Relaxed crystal structures

Sr3Ag2O4Cl2 (I4/mmm), relaxed in r2SCAN:
{"group": "I4/mmm", "cell": {"a": 4.189, "c": 21.976}, "sites": [["Ag", "4e", 0, 0, 0.4293], ["Sr", "2a", 0, 0, 0], ["Sr", "4e", 0, 0, 0.1529], ["O", "8g", 0, 0.5, 0.0776], ["Cl", "4e", 0, 0, 0.2947]]}

Be8B3 (I4/mmm), relaxed in r2SCAN:
{"group": "I4/mmm", "cell": {"a": 2.944, "c": 20.201}, "sites": [["B", "2a", 0, 0, 0], ["Be", "8g", 0, 0.5, 0.0631], ["Be", "4e", 0, 0, 0.1565], ["Be", "4e", 0, 0, 0.2783], ["B", "4e", 0, 0, 0.3722]]}

Li3Be4Si4 (I4/mmm), relaxed in r2SCAN:
{"group": "I4/mmm", "cell": {"a": 3.557, "c": 23.555}, "sites": [["Li", "2a", 0, 0, 0], ["Be", "8g", 0, 0.5, 0.1076], ["Si", "4e", 0, 0, 0.1712], ["Li", "4e", 0, 0, 0.2876], ["Si", "4e", 0, 0, 0.4509]]}

Sc3Be4B4 (I4/mmm), relaxed in PBEsol:
{"group": "I4/mmm", "cell": {"a": 3.319, "c": 20.33}, "sites": [["Sc", "2a", 0, 0, 0], ["Be", "8g", 0, 0.5, 0.1014], ["B", "4e", 0, 0, 0.161], ["Sc", "4e", 0, 0, 0.302], ["B", "4e", 0, 0, 0.4565]]}

Be4Al3B4 (I4/mmm), relaxed in PBEsol:
{"group": "I4/mmm", "cell": {"a": 3.181, "c": 19.02}, "sites": [["Al", "2a", 0, 0, 0], ["Be", "8g", 0, 0.5, 0.1096], ["B", "4e", 0, 0, 0.1759], ["Al", "4e", 0, 0, 0.2926], ["B", "4e", 0, 0, 0.4553]]}

Be4Al3B4 (I4/mmm), relaxed in r2SCAN:
{"group": "I4/mmm", "cell": {"a": 3.185, "c": 18.999}, "sites": [["Al", "2a", 0, 0, 0], ["Be", "8g", 0, 0.5, 0.1097], ["B", "4e", 0, 0, 0.1764], ["Al", "4e", 0, 0, 0.2928], ["B", "4e", 0, 0, 0.4554]]}

Li2Be4Al2B3 (I4/mmm), relaxed in PBEsol:
{"group": "I4/mmm", "cell": {"a": 3.253, "c": 20.79}, "sites": [["B", "2a", 0, 0, 0], ["Be", "8g", 0, 0.5, 0.0523], ["Li", "4e", 0, 0, 0.1361], ["Al", "4e", 0, 0, 0.2871], ["B", "4e", 0, 0, 0.3897]]}

Li2La3O6 (Fmmm), relaxed in r2SCAN:
{"group": "Fmmm", "cell": {"a": 5.237, "b": 5.58, "c": 19.449}, "sites": [["Li", "8i", 0, 0, 0.3982], ["La", "4a", 0, 0, 0], ["La", "8i", 0, 0, 0.1755], ["O", "8i", 0, 0, 0.2961], ["O", "16j", 0.25, 0.25, 0.0837]]}

Li2La3O6 (Fmmm), no spin, relaxed in r2SCAN:
{"group": "Fmmm", "cell": {"a": 5.238, "b": 5.569, "c": 19.451}, "sites": [["Li", "8i", 0, 0, 0.3982], ["La", "4a", 0, 0, 0], ["La", "8i", 0, 0, 0.1754], ["O", "8i", 0, 0, 0.2961], ["O", "16j", 0.25, 0.25, 0.0837]]}

K3Nb2O6 (I4/mmm), relaxed in r2SCAN:
{"group": "I4/mmm", "cell": {"a": 3.94, "c": 22.276}, "sites": [["Nb", "4e", 0, 0, 0.3962], ["K", "2a", 0, 0, 0], ["K", "4e", 0, 0, 0.1912], ["O", "8g", 0, 0.5, 0.0875], ["O", "4e", 0, 0, 0.3143]]}

Rb3Nb2O6 (I4/mmm), relaxed in r2SCAN:
{"group": "I4/mmm", "cell": {"a": 3.963, "c": 23.951}, "sites": [["Nb", "4e", 0, 0, 0.3948], ["Rb", "2a", 0, 0, 0], ["Rb", "4e", 0, 0, 0.1933], ["O", "8g", 0, 0.5, 0.0899], ["O", "4e", 0, 0, 0.3188]]}

Sc3Be4Si2B2 (I4/mmm), relaxed in PBEsol:
{"group": "I4/mmm", "cell": {"a": 3.534, "c": 20.946}, "sites": [["Sc", "2a", 0, 0, 0], ["Be", "8g", 0, 0.5, 0.0948], ["Si", "4e", 0, 0, 0.166], ["Sc", "4e", 0, 0, 0.3006], ["B", "4e", 0, 0, 0.4575]]}

Ti3Be4B4 (I4/mmm), relaxed in PBEsol:
{"group": "I4/mmm", "cell": {"a": 3.142, "c": 19.625}, "sites": [["Ti", "2a", 0, 0, 0], ["Be", "8g", 0, 0.5, 0.105], ["B", "4e", 0, 0, 0.1715], ["Ti", "4e", 0, 0, 0.2945], ["B", "4e", 0, 0, 0.456]]}

Li8O3 (I4/mmm), relaxed in r2SCAN:
{"group": "I4/mmm", "cell": {"a": 3.213, "c": 20.373}, "sites": [["O", "2a", 0, 0, 0], ["Li", "8g", 0, 0.5, 0.0555], ["Li", "4e", 0, 0, 0.1462], ["Li", "4e", 0, 0, 0.2956], ["O", "4e", 0, 0, 0.3901]]}

Ca3Be4Si4 (I4/mmm), relaxed in r2SCAN:
{"group": "I4/mmm", "cell": {"a": 3.983, "c": 23.231}, "sites": [["Ca", "2a", 0, 0, 0], ["Be", "8g", 0, 0.5, 0.103], ["Si", "4e", 0, 0, 0.1602], ["Ca", "4e", 0, 0, 0.3029], ["Si", "4e", 0, 0, 0.4488]]}
